Relaxed structures from a DFT study of CoCp2 adsorbed on amorphous SiO2 with 4.1 Si-CH3 per nm²

They can include metastable forms and reference structures, such as a clean host or a free molecule. Learned potentials proposed many of the starting structures, and made any amorphous part.

A slab (C16CoH34O54Si29, net moment 1 μB), relaxed in r2SCAN+rVV10 with the first 34 atoms held:
134
Lattice="12.0481 0 0 -0.1842 12.0409 0 0 0 32" pbc="T T F"
H 6.495 8.504 5
H 1.397 2.37 5.221
H 5.891 4.253 5.189
H 11.44 11.547 5.236
O 0.269 11.591 5.618
O 0.771 2.226 5.933
O 8.161 3.645 6.092
H 10.633 4.226 6.212
Si 6.606 3.958 6.436
Si 6.571 8.685 6.449
Si 0.771 0.764 6.654
O 7.192 10.182 6.744
H 2.94 4.14 6.884
Si 9.444 3.98 7.027
O 5.941 2.668 7.147
O 7.549 7.546 7.092
O 5.076 8.57 7.086
O 2.237 0.405 7.21
O 6.488 5.182 7.481
O 9.145 0.083 7.704
O 11.695 0.874 7.784
O 9.067 5.368 7.81
O 3.884 10.753 7.875
O 9.703 2.679 7.951
Si 7.654 6.183 7.968
Si 7.948 10.878 8
Si 3.326 0.06 8.346
Si 10.2 1.178 8.301
Si 4.285 9.267 8.312
O 8.806 9.659 8.647
O 2.967 8.441 8.835
O 6.863 11.426 9.101
O 5.329 9.28 9.562
O 2.308 11.819 9.685
Si 2.998 4.306 8.334
O 2.997 5.9 8.477
O 4.469 1.164 8.659
Si 5.357 2.518 8.666
O 4.365 3.743 8.986
O 1.777 3.636 9.17
O 7.328 6.458 9.525
Si 2.852 7.03 9.592
O 6.513 2.623 9.815
O 10.33 1.083 9.901
Si 9.22 9.484 10.204
O 1.419 6.816 10.328
O 10.7 10.049 10.434
O 11.71 3.266 10.583
O 4.145 7.031 10.586
Si 1.28 3.342 10.686
O 9.043 7.974 10.717
Si 7.103 11.455 10.712
O 9.018 3.14 10.818
Si 10.439 2.33 10.933
Si 4.984 8.397 10.918
Si 7.571 2.409 11.027
Si 7.706 7.083 10.963
Si 2.022 0.326 11.127
O 7.92 0.84 11.067
O 8.202 10.356 11.094
O 1.983 1.961 11.213
O 0.327 11.88 11.339
O 6.425 7.956 11.514
O 1.649 4.599 11.682
Si 11.459 10.623 11.736
O 5.882 11.22 11.745
Si 1.16 6.16 11.794
O 3.972 9.251 11.851
O 8.068 5.975 12.057
O 0.365 9.389 12.164
O 2.778 11.661 12.248
O 10.731 1.768 12.406
O 11.707 6.216 12.417
O 7.057 2.727 12.539
O 1.939 7.207 12.789
Si 3.378 10.309 12.929
O 10.419 11.192 12.861
H 10.417 4.312 13.158
H 8.952 3.424 13.299
Si 1.158 8.565 13.307
Si 5.993 11.193 13.407
Si 10.317 0.649 13.504
Si 8.567 5.823 13.614
C 9.5 4.235 13.744
H 7.073 9.063 13.734
H 8.302 10.318 13.711
O 8.756 0.961 13.848
O 6.208 0.675 13.928
Si 7.35 1.81 13.895
O 2.272 9.576 13.87
O 4.556 10.673 13.946
Si 11.311 6.66 13.977
O 9.718 6.952 13.985
C 7.299 10.081 14.055
O 0.029 8.07 14.348
H 6.299 5.389 14.437
H 6.721 7.085 14.59
C 7.108 6.07 14.704
H 0.353 0.704 14.782
H 9.769 3.974 14.765
H 0.004 4.428 14.818
H 3.221 6.91 14.807
C 11.341 0.818 15.02
H 7.282 10.103 15.148
C -0.077 5.441 15.209
H 11.199 1.793 15.488
C 7.135 2.747 15.462
H 6.132 3.178 15.491
H 0.919 5.771 15.518
H 11.08 0.049 15.75
H 7.849 3.541 15.653
C 3.817 6.898 15.706
H 7.334 5.933 15.763
H 4.578 9.004 15.805
H 11.35 5.412 16.108
C 4.554 8.016 16.24
H 7.201 2.02 16.275
H 3.567 4.823 16.468
C 4.013 5.801 16.565
H 0.551 8.021 16.684
C 5.259 7.582 17.39
C 4.851 6.243 17.646
Co 3.16 7.41 17.634
C 1.144 7.97 17.583
H 2.08 10.008 17.637
H 5.89 8.187 18.021
C 1.969 9.036 18.094
H 0.837 5.892 18.319
C 1.29 6.864 18.439
H 5.16 5.638 18.486
C 2.577 8.602 19.295
C 2.233 7.23 19.459
H 3.265 9.165 19.905
H 2.579 6.584 20.252

A slab (C16CoH34O54Si29, net moment 1 μB), relaxed in r2SCAN+rVV10 with the first 34 atoms held:
134
Lattice="12.0481 0 0 -0.1842 12.0409 0 0 0 32" pbc="T T F"
H 6.495 8.504 5
H 1.397 2.37 5.221
H 5.891 4.253 5.189
H 11.44 11.547 5.236
O 0.269 11.591 5.618
O 0.771 2.226 5.933
O 8.161 3.645 6.092
H 10.633 4.226 6.212
Si 6.606 3.958 6.436
Si 6.571 8.685 6.449
Si 0.771 0.764 6.654
O 7.192 10.182 6.744
H 2.94 4.14 6.884
Si 9.444 3.98 7.027
O 5.941 2.668 7.147
O 7.549 7.546 7.092
O 5.076 8.57 7.086
O 2.237 0.405 7.21
O 6.488 5.182 7.481
O 9.145 0.083 7.704
O 11.695 0.874 7.784
O 9.067 5.368 7.81
O 3.884 10.753 7.875
O 9.703 2.679 7.951
Si 7.654 6.183 7.968
Si 7.948 10.878 8
Si 3.326 0.06 8.346
Si 10.2 1.178 8.301
Si 4.285 9.267 8.312
O 8.806 9.659 8.647
O 2.967 8.441 8.835
O 6.863 11.426 9.101
O 5.329 9.28 9.562
O 2.308 11.819 9.685
Si 2.997 4.306 8.336
O 2.987 5.9 8.483
O 4.468 1.165 8.659
Si 5.357 2.518 8.666
O 4.367 3.745 8.985
O 1.78 3.63 9.172
O 7.328 6.459 9.524
Si 2.847 7.032 9.598
O 6.515 2.621 9.813
O 10.335 1.087 9.901
Si 9.224 9.485 10.203
O 1.421 6.816 10.345
O 10.702 10.051 10.436
O 11.713 3.271 10.585
O 4.146 7.031 10.584
Si 1.284 3.341 10.689
O 9.045 7.974 10.716
Si 7.106 11.455 10.711
O 9.019 3.142 10.82
Si 10.442 2.334 10.932
Si 4.983 8.398 10.917
Si 7.574 2.406 11.024
Si 7.705 7.087 10.96
Si 2.029 0.323 11.131
O 7.927 0.838 11.064
O 8.204 10.355 11.093
O 1.981 1.957 11.215
O 0.338 11.868 11.354
O 6.426 7.959 11.513
O 1.66 4.596 11.685
Si 11.463 10.615 11.742
O 5.887 11.222 11.746
Si 1.173 6.156 11.815
O 3.974 9.252 11.851
O 8.063 5.981 12.059
O 0.354 9.371 12.173
O 2.797 11.666 12.247
O 10.736 1.771 12.406
O 7.054 2.72 12.534
O 11.727 6.197 12.459
O 1.957 7.207 12.8
Si 3.387 10.311 12.933
O 10.419 11.191 12.864
H 10.408 4.319 13.191
H 8.927 3.452 13.295
Si 1.169 8.559 13.314
Si 6.001 11.187 13.408
Si 10.325 0.653 13.503
Si 8.567 5.845 13.614
H 7.114 9.068 13.696
H 8.319 10.344 13.691
C 9.48 4.249 13.759
O 6.221 0.666 13.936
O 8.765 0.975 13.855
Si 7.349 1.814 13.896
O 2.271 9.588 13.864
O 4.571 10.659 13.948
Si 11.311 6.67 14.007
O 9.717 6.977 13.969
C 7.323 10.082 14.038
H 6.275 5.453 14.38
O 0.05 8.068 14.365
H 6.746 7.133 14.618
C 7.093 6.101 14.699
H 0.371 0.747 14.754
H 9.725 3.975 14.784
C 11.359 0.809 15.013
H 11.933 4.435 14.951
H 7.316 10.087 15.132
C 11.91 5.471 15.284
C 7.103 2.768 15.447
H 6.117 3.237 15.416
H 11.186 1.76 15.521
H 9.968 9.391 15.466
H 0.876 5.763 15.564
H 11.14 0.002 15.717
H 7.839 3.533 15.668
H 7.307 5.897 15.749
H 8.646 0.161 16.176
H 11.296 5.535 16.186
H 7.095 2.052 16.272
C 9.964 9.112 16.509
H 8.037 7.982 16.695
C 8.948 8.332 17.154
H -0.123 9.902 17.245
C 8.415 11.965 17.228
C 11.012 9.362 17.443
H 6.445 10.896 17.399
C 7.333 11.28 17.878
H 10.484 0.831 18.034
Co 9.166 10.238 18.031
C 9.563 0.298 18.212
C 9.305 8.214 18.51
C 10.577 8.872 18.694
C 7.693 11.117 19.228
H 8.728 7.734 19.285
C 8.971 11.753 19.431
H 11.109 8.951 19.63
H 7.127 10.593 19.982
H 9.508 11.792 20.366

A slab (C16CoH34O54Si29, net moment 1 μB), relaxed in r2SCAN+rVV10 with the first 34 atoms held:
134
Lattice="12.0481 0 0 -0.1842 12.0409 0 0 0 32" pbc="T T F"
H 6.495 8.504 5
H 1.397 2.37 5.221
H 5.891 4.253 5.189
H 11.44 11.547 5.236
O 0.269 11.591 5.618
O 0.771 2.226 5.933
O 8.161 3.645 6.092
H 10.633 4.226 6.212
Si 6.606 3.958 6.436
Si 6.571 8.685 6.449
Si 0.771 0.764 6.654
O 7.192 10.182 6.744
H 2.94 4.14 6.884
Si 9.444 3.98 7.027
O 5.941 2.668 7.147
O 7.549 7.546 7.092
O 5.076 8.57 7.086
O 2.237 0.405 7.21
O 6.488 5.182 7.481
O 9.145 0.083 7.704
O 11.695 0.874 7.784
O 9.067 5.368 7.81
O 3.884 10.753 7.875
O 9.703 2.679 7.951
Si 7.654 6.183 7.968
Si 7.948 10.878 8
Si 3.326 0.06 8.346
Si 10.2 1.178 8.301
Si 4.285 9.267 8.312
O 8.806 9.659 8.647
O 2.967 8.441 8.835
O 6.863 11.426 9.101
O 5.329 9.28 9.562
O 2.308 11.819 9.685
Si 2.999 4.306 8.335
O 2.996 5.9 8.478
O 4.469 1.164 8.659
Si 5.357 2.517 8.667
O 4.366 3.743 8.986
O 1.779 3.636 9.172
O 7.328 6.458 9.525
Si 2.852 7.031 9.593
O 6.513 2.622 9.816
O 10.331 1.084 9.901
Si 9.221 9.484 10.204
O 1.421 6.816 10.331
O 10.7 10.049 10.435
O 11.711 3.266 10.583
O 4.145 7.031 10.586
Si 1.281 3.342 10.688
O 9.044 7.973 10.716
Si 7.104 11.455 10.712
O 9.018 3.14 10.819
Si 10.44 2.33 10.933
Si 4.985 8.397 10.918
Si 7.572 2.408 11.027
Si 7.707 7.083 10.963
Si 2.023 0.325 11.127
O 7.921 0.839 11.066
O 8.202 10.355 11.094
O 1.983 1.96 11.214
O 0.329 11.879 11.341
O 6.427 7.956 11.514
O 1.649 4.599 11.684
Si 11.46 10.623 11.736
O 5.883 11.22 11.746
Si 1.161 6.16 11.797
O 3.976 9.249 11.855
O 8.07 5.975 12.056
O 0.365 9.388 12.165
O 2.78 11.66 12.248
O 10.733 1.768 12.407
O 11.709 6.216 12.423
O 7.059 2.725 12.54
O 1.94 7.208 12.792
Si 3.38 10.309 12.931
O 10.42 11.192 12.861
H 10.419 4.315 13.164
H 8.954 3.427 13.302
Si 1.159 8.565 13.308
Si 5.994 11.193 13.407
Si 10.319 0.65 13.504
Si 8.566 5.825 13.615
C 9.501 4.237 13.747
H 7.072 9.062 13.738
H 8.302 10.316 13.711
O 6.211 0.674 13.93
O 8.758 0.961 13.85
Si 7.352 1.81 13.896
O 2.273 9.576 13.871
O 4.558 10.673 13.948
Si 11.309 6.664 13.981
O 9.716 6.956 13.985
C 7.299 10.08 14.056
O 0.029 8.074 14.349
H 6.295 5.393 14.43
H 6.719 7.088 14.581
C 7.104 6.073 14.701
H 0.358 0.706 14.778
H 9.767 3.976 14.77
H 0.002 4.435 14.832
H 3.241 6.908 14.809
C 11.347 0.817 15.018
H 7.282 10.105 15.149
C -0.084 5.449 15.219
H 11.204 1.792 15.489
C 7.136 2.748 15.462
H 6.135 3.183 15.488
H 0.909 5.785 15.532
H 11.09 0.047 15.748
H 7.853 3.538 15.655
C 3.836 6.898 15.709
H 7.324 5.94 15.761
H 4.606 8.998 15.804
H 11.337 5.422 16.113
C 4.568 8.012 16.245
H 7.196 2.021 16.276
H 3.541 4.844 16.509
C 4 5.817 16.594
H 0.587 8.153 16.675
C 5.277 7.577 17.401
Co 3.175 7.439 17.641
C 1.168 8.07 17.58
C 4.862 6.249 17.665
H 2.19 10.062 17.674
H 5.915 8.184 18.026
C 2.037 9.086 18.11
H 0.806 5.984 18.265
C 1.287 6.94 18.407
H 5.164 5.645 18.507
C 2.61 8.614 19.321
C 2.218 7.259 19.459
H 3.308 9.144 19.949
H 2.528 6.586 20.245

A slab (C16CoH34O54Si29, net moment 1 μB), relaxed in r2SCAN+rVV10 with the first 34 atoms held:
134
Lattice="12.0481 0 0 -0.1842 12.0409 0 0 0 32" pbc="T T F"
H 6.495 8.504 5
H 1.397 2.37 5.221
H 5.891 4.253 5.189
H 11.44 11.547 5.236
O 0.269 11.591 5.618
O 0.771 2.226 5.933
O 8.161 3.645 6.092
H 10.633 4.226 6.212
Si 6.606 3.958 6.436
Si 6.571 8.685 6.449
Si 0.771 0.764 6.654
O 7.192 10.182 6.744
H 2.94 4.14 6.884
Si 9.444 3.98 7.027
O 5.941 2.668 7.147
O 7.549 7.546 7.092
O 5.076 8.57 7.086
O 2.237 0.405 7.21
O 6.488 5.182 7.481
O 9.145 0.083 7.704
O 11.695 0.874 7.784
O 9.067 5.368 7.81
O 3.884 10.753 7.875
O 9.703 2.679 7.951
Si 7.654 6.183 7.968
Si 7.948 10.878 8
Si 3.326 0.06 8.346
Si 10.2 1.178 8.301
Si 4.285 9.267 8.312
O 8.806 9.659 8.647
O 2.967 8.441 8.835
O 6.863 11.426 9.101
O 5.329 9.28 9.562
O 2.308 11.819 9.685
Si 2.991 4.307 8.338
O 2.983 5.901 8.485
O 4.47 1.165 8.662
Si 5.356 2.522 8.667
O 4.362 3.745 8.984
O 1.775 3.634 9.181
O 7.324 6.463 9.523
Si 2.849 7.033 9.6
O 6.515 2.643 9.813
O 10.329 1.079 9.902
Si 9.23 9.483 10.2
O 1.427 6.824 10.354
O 10.721 10.025 10.41
O 11.713 3.254 10.601
O 4.15 7.032 10.584
Si 1.282 3.343 10.7
O 9.038 7.976 10.722
Si 7.109 11.452 10.708
O 9.028 3.129 10.843
Si 4.98 8.402 10.918
Si 10.448 2.312 10.95
Si 7.569 2.416 11.027
Si 7.698 7.089 10.962
Si 2.029 0.327 11.128
O 7.901 0.847 11.057
O 8.228 10.373 11.09
O 1.99 1.961 11.222
O 0.336 11.872 11.333
O 6.423 7.966 11.517
O 1.645 4.601 11.693
Si 11.485 10.598 11.71
O 5.892 11.194 11.74
Si 1.164 6.163 11.819
O 3.961 9.252 11.848
O 8.047 5.971 12.053
O 0.405 9.373 12.129
O 2.788 11.67 12.252
O 10.756 1.734 12.419
O 11.705 6.231 12.43
O 7.049 2.732 12.542
O 1.945 7.2 12.823
O 10.435 11.147 12.835
Si 3.378 10.311 12.932
H 10.421 4.325 13.159
H 8.957 3.427 13.299
Si 1.165 8.566 13.31
Si 5.997 11.179 13.399
Si 10.308 0.592 13.483
Si 8.559 5.824 13.604
C 9.502 4.242 13.741
H 8.304 10.287 13.69
O 8.737 0.905 13.764
H 7.059 9.054 13.794
O 6.198 0.671 13.903
Si 7.361 1.786 13.873
O 2.266 9.592 13.875
O 4.565 10.658 13.944
Si 11.288 6.7 13.979
O 9.688 6.975 13.965
C 7.306 10.081 14.066
H 1.803 1.833 14.348
H 4.277 2.82 14.254
O 0.005 8.113 14.335
H 6.319 5.305 14.456
H 6.652 7.031 14.551
C 7.088 6.04 14.701
H 9.77 3.986 14.764
H 11.971 4.477 14.873
H 0.211 0.458 15.004
C 3.557 3.028 15.032
C 11.199 0.703 15.084
C 2.229 2.512 15.069
C 11.924 5.503 15.231
H 7.312 10.15 15.157
H 11.104 1.705 15.507
C 7.25 2.664 15.485
H 0.892 5.796 15.501
H 7.809 3.588 15.573
H 6.203 2.86 15.723
H 7.337 5.944 15.76
H 10.566 12.037 15.786
C 3.737 3.925 16.137
H 11.327 5.522 16.147
H 2.92 11.168 16.131
H 5.519 0.285 16.16
H 7.621 1.967 16.243
C 1.646 2.961 16.277
H 4.627 4.49 16.364
H 0.668 2.706 16.653
Co 3.341 1.931 16.78
C 4.75 0.434 16.9
C 2.573 3.854 16.925
C 3.282 11.848 16.887
H 2.402 4.366 17.86
C 2.738 0.337 17.97
C 4.862 1.241 18.077
H 1.709 0.122 18.213
H 5.719 1.827 18.37
C 3.604 1.224 18.711
H 3.326 1.774 19.597

A slab (C16CoH34O54Si29, net moment 1 μB), relaxed in r2SCAN+rVV10 with the first 34 atoms held:
134
Lattice="12.0481 0 0 -0.1842 12.0409 0 0 0 32" pbc="T T F"
H 6.495 8.504 5
H 1.397 2.37 5.221
H 5.891 4.253 5.189
H 11.44 11.547 5.236
O 0.269 11.591 5.618
O 0.771 2.226 5.933
O 8.161 3.645 6.092
H 10.633 4.226 6.212
Si 6.606 3.958 6.436
Si 6.571 8.685 6.449
Si 0.771 0.764 6.654
O 7.192 10.182 6.744
H 2.94 4.14 6.884
Si 9.444 3.98 7.027
O 5.941 2.668 7.147
O 7.549 7.546 7.092
O 5.076 8.57 7.086
O 2.237 0.405 7.21
O 6.488 5.182 7.481
O 9.145 0.083 7.704
O 11.695 0.874 7.784
O 9.067 5.368 7.81
O 3.884 10.753 7.875
O 9.703 2.679 7.951
Si 7.654 6.183 7.968
Si 7.948 10.878 8
Si 3.326 0.06 8.346
Si 10.2 1.178 8.301
Si 4.285 9.267 8.312
O 8.806 9.659 8.647
O 2.967 8.441 8.835
O 6.863 11.426 9.101
O 5.329 9.28 9.562
O 2.308 11.819 9.685
Si 2.998 4.306 8.335
O 2.994 5.9 8.478
O 4.469 1.164 8.659
Si 5.357 2.518 8.666
O 4.366 3.743 8.986
O 1.779 3.634 9.171
O 7.33 6.457 9.525
Si 2.852 7.03 9.593
O 6.514 2.623 9.815
O 10.333 1.084 9.901
Si 9.222 9.485 10.204
O 1.421 6.816 10.333
O 10.701 10.049 10.436
O 11.711 3.268 10.585
O 4.146 7.03 10.584
Si 1.281 3.341 10.688
O 9.045 7.973 10.716
Si 7.104 11.455 10.712
O 9.019 3.14 10.819
Si 10.44 2.331 10.933
Si 4.986 8.396 10.917
Si 7.572 2.408 11.027
Si 7.709 7.083 10.963
Si 2.023 0.324 11.128
O 7.922 0.84 11.065
O 8.202 10.355 11.094
O 1.981 1.958 11.214
O 0.331 11.872 11.346
O 6.428 7.956 11.513
O 1.653 4.598 11.683
Si 11.459 10.619 11.741
O 5.884 11.221 11.746
Si 1.165 6.158 11.799
O 3.977 9.248 11.855
O 8.074 5.977 12.059
O 0.355 9.38 12.175
O 2.784 11.66 12.246
O 10.734 1.767 12.406
O 11.714 6.211 12.427
O 7.057 2.725 12.538
O 1.945 7.206 12.793
Si 3.381 10.308 12.93
O 10.418 11.192 12.863
H 10.418 4.312 13.163
H 8.95 3.428 13.297
Si 1.16 8.56 13.313
Si 5.995 11.194 13.407
Si 10.318 0.65 13.505
Si 8.57 5.825 13.617
C 9.5 4.235 13.746
H 7.072 9.063 13.738
H 8.303 10.316 13.711
O 8.757 0.963 13.849
O 6.209 0.675 13.93
Si 7.351 1.811 13.896
O 2.273 9.577 13.869
O 4.558 10.673 13.947
Si 11.315 6.655 13.987
O 9.723 6.951 13.991
C 7.3 10.081 14.056
H 6.298 5.396 14.431
O 0.039 8.062 14.361
H 6.726 7.09 14.588
C 7.108 6.074 14.703
H 0.356 0.707 14.781
H 9.765 3.969 14.768
H -0.006 4.419 14.83
H 3.225 6.828 14.832
C 11.343 0.819 15.02
H 7.282 10.106 15.149
C -0.08 5.434 15.22
H 11.2 1.794 15.489
C 7.134 2.75 15.461
H 6.134 3.188 15.485
H 0.918 5.758 15.528
H 11.085 0.049 15.749
H 7.852 3.538 15.656
C 3.832 6.858 15.723
H 4.539 8.984 15.75
H 7.329 5.936 15.763
H 11.348 5.41 16.119
C 4.54 8.01 16.216
H 7.19 2.023 16.275
H 3.627 4.812 16.571
C 4.053 5.803 16.625
H 0.557 8.005 16.705
C 5.276 7.63 17.371
Co 3.183 7.423 17.646
C 1.155 7.967 17.601
H 2.088 10.006 17.623
C 4.906 6.295 17.676
H 5.901 8.272 17.971
C 1.984 9.038 18.09
H 0.882 5.891 18.354
H 5.24 5.724 18.529
C 1.327 6.869 18.461
C 2.598 8.624 19.3
C 2.266 7.256 19.481
H 3.284 9.2 19.9
H 2.618 6.619 20.279
